Relaxed surfaces of Ca5Pd2Sb (I4/mcm)

Miller indices refer to the conventional cell with roughly a = 7.9 Å, c = 14.5 Å. A slab's termination, or an adsorbate's site, needn't be the most stable one. Unless it was free, the lattice is the bulk crystal's, which may come from another functional.

A (001) slab (20 Ca, 8 Pd and 4 Sb atoms), relaxed in r2SCAN with the first 16 atoms held:
32
Lattice="7.849 0 0 0 7.849 0 0 0 27.8684" pbc="T T F"
Sb 0 0 6.726
Sb 3.925 3.925 6.726
Ca 5.327 1.403 7.785
Ca 1.403 2.522 7.785
Ca 6.447 5.327 7.785
Ca 2.522 6.447 7.785
Ca 0 0 9.881
Pd 2.955 0.969 9.881
Pd 6.88 2.955 9.881
Ca 3.925 3.925 9.881
Pd 0.969 4.894 9.881
Pd 4.894 6.88 9.881
Ca 5.255 1.331 11.866
Ca 1.331 2.594 11.866
Ca 6.518 5.255 11.866
Ca 2.594 6.518 11.866
Sb 0 0 13.478
Sb 3.925 3.925 13.478
Ca 2.64 1.285 15.127
Ca 6.564 2.64 15.127
Ca 1.285 5.209 15.127
Ca 5.209 6.564 15.127
Ca 0 0 16.935
Ca 3.925 3.925 16.935
Pd 4.921 0.996 17.183
Pd 0.996 2.928 17.183
Pd 6.853 4.921 17.183
Pd 2.928 6.853 17.183
Ca 2.581 1.344 18.996
Ca 6.505 2.581 18.996
Ca 1.344 5.268 18.996
Ca 5.268 6.505 18.996

A (001) slab with H added as an adsorbate (20 Ca, 1 H, 8 Pd and 4 Sb atoms), relaxed in r2SCAN with the first 16 atoms held:
33
Lattice="7.849 0 0 0 7.849 0 0 0 27.8684" pbc="T T F"
Sb 0 0 6.726
Sb 3.925 3.925 6.726
Ca 5.327 1.403 7.785
Ca 1.403 2.522 7.785
Ca 6.447 5.327 7.785
Ca 2.522 6.447 7.785
Ca 0 0 9.881
Pd 2.955 0.969 9.881
Pd 6.88 2.955 9.881
Ca 3.925 3.925 9.881
Pd 0.969 4.894 9.881
Pd 4.894 6.88 9.881
Ca 5.255 1.331 11.866
Ca 1.331 2.594 11.866
Ca 6.518 5.255 11.866
Ca 2.594 6.518 11.866
Sb 0.003 0.004 13.471
Sb 3.92 3.921 13.471
Ca 6.553 2.619 15.117
Ca 1.304 5.22 15.117
Ca 5.192 6.581 15.148
Ca 2.654 1.269 15.152
Ca 3.981 3.927 16.942
Ca 7.848 7.791 16.944
Pd 1.009 2.915 16.983
Pd 6.856 4.917 17.134
Pd 4.906 1.028 17.225
Pd 2.896 6.865 17.229
Ca 6.666 2.599 19.038
Ca 1.324 5.105 19.039
Ca 5.236 6.538 18.987
Ca 2.46 1.466 19.071
H 0.918 3.003 20.057

A (001) slab with H added as an adsorbate (20 Ca, 1 H, 8 Pd and 4 Sb atoms), relaxed in r2SCAN with the first 16 atoms held:
33
Lattice="7.849 0 0 0 7.849 0 0 0 27.8684" pbc="T T F"
Sb 0 0 6.726
Sb 3.925 3.925 6.726
Ca 5.327 1.403 7.785
Ca 1.403 2.522 7.785
Ca 6.447 5.327 7.785
Ca 2.522 6.447 7.785
Ca 0 0 9.881
Pd 2.955 0.969 9.881
Pd 6.88 2.955 9.881
Ca 3.925 3.925 9.881
Pd 0.969 4.894 9.881
Pd 4.894 6.88 9.881
Ca 5.255 1.331 11.866
Ca 1.331 2.594 11.866
Ca 6.518 5.255 11.866
Ca 2.594 6.518 11.866
Sb 3.925 3.926 13.475
Sb 0.001 7.848 13.489
Ca 2.628 1.321 15.145
Ca 6.53 2.627 15.148
Ca 1.322 5.22 15.142
Ca 5.221 6.53 15.145
Ca 0.005 7.848 16.95
Ca 3.922 3.925 17.107
Pd 4.872 1.009 17.195
Pd 1.006 2.981 17.193
Pd 6.839 4.864 17.189
Pd 2.99 6.841 17.188
Ca 2.462 1.24 19.016
Ca 6.601 2.469 19.018
Ca 1.243 5.396 19.013
Ca 5.397 6.604 19.017
H 0.03 7.81 19.305

A (001) slab with S added as an adsorbate (20 Ca, 8 Pd, 1 S and 4 Sb atoms), relaxed in r2SCAN with the first 16 atoms held:
33
Lattice="7.849 0 0 0 7.849 0 0 0 27.8684" pbc="T T F"
Sb 0 0 6.726
Sb 3.925 3.925 6.726
Ca 5.327 1.403 7.785
Ca 1.403 2.522 7.785
Ca 6.447 5.327 7.785
Ca 2.522 6.447 7.785
Ca 0 0 9.881
Pd 2.955 0.969 9.881
Pd 6.88 2.955 9.881
Ca 3.925 3.925 9.881
Pd 0.969 4.894 9.881
Pd 4.894 6.88 9.881
Ca 5.255 1.331 11.866
Ca 1.331 2.594 11.866
Ca 6.518 5.255 11.866
Ca 2.594 6.518 11.866
Sb 0 0 13.475
Sb 3.925 3.925 13.46
Ca 2.633 1.325 15.148
Ca 6.524 2.633 15.148
Ca 1.325 5.216 15.148
Ca 5.216 6.524 15.148
Ca 0 0 16.933
Ca 3.925 3.925 17.117
Pd 4.84 1.014 17.157
Pd 1.014 3.009 17.157
Pd 6.835 4.84 17.157
Pd 3.009 6.835 17.157
Ca 2.421 1.259 19.059
Ca 6.59 2.421 19.059
Ca 1.259 5.428 19.059
Ca 5.428 6.59 19.059
S 0 0 19.774

A (001) slab (10 Ca, 4 Pd and 2 Sb atoms), relaxed in RPBE with the first 6 atoms held:
16
Lattice="8.0072 0 0 0 8.0072 0 0 0 20.728" pbc="T T F"
Sb 0 0 6.801
Sb 4.004 4.004 6.801
Ca 2.658 1.346 7.927
Ca 6.661 2.658 7.927
Ca 1.346 5.349 7.927
Ca 5.349 6.661 7.927
Ca 0 0 9.937
Ca 4.004 4.004 9.937
Pd 4.996 0.992 10.186
Pd 0.992 3.011 10.186
Pd 7.015 4.996 10.186
Pd 3.011 7.015 10.186
Ca 2.648 1.355 12.011
Ca 6.652 2.648 12.011
Ca 1.355 5.359 12.011
Ca 5.359 6.652 12.011
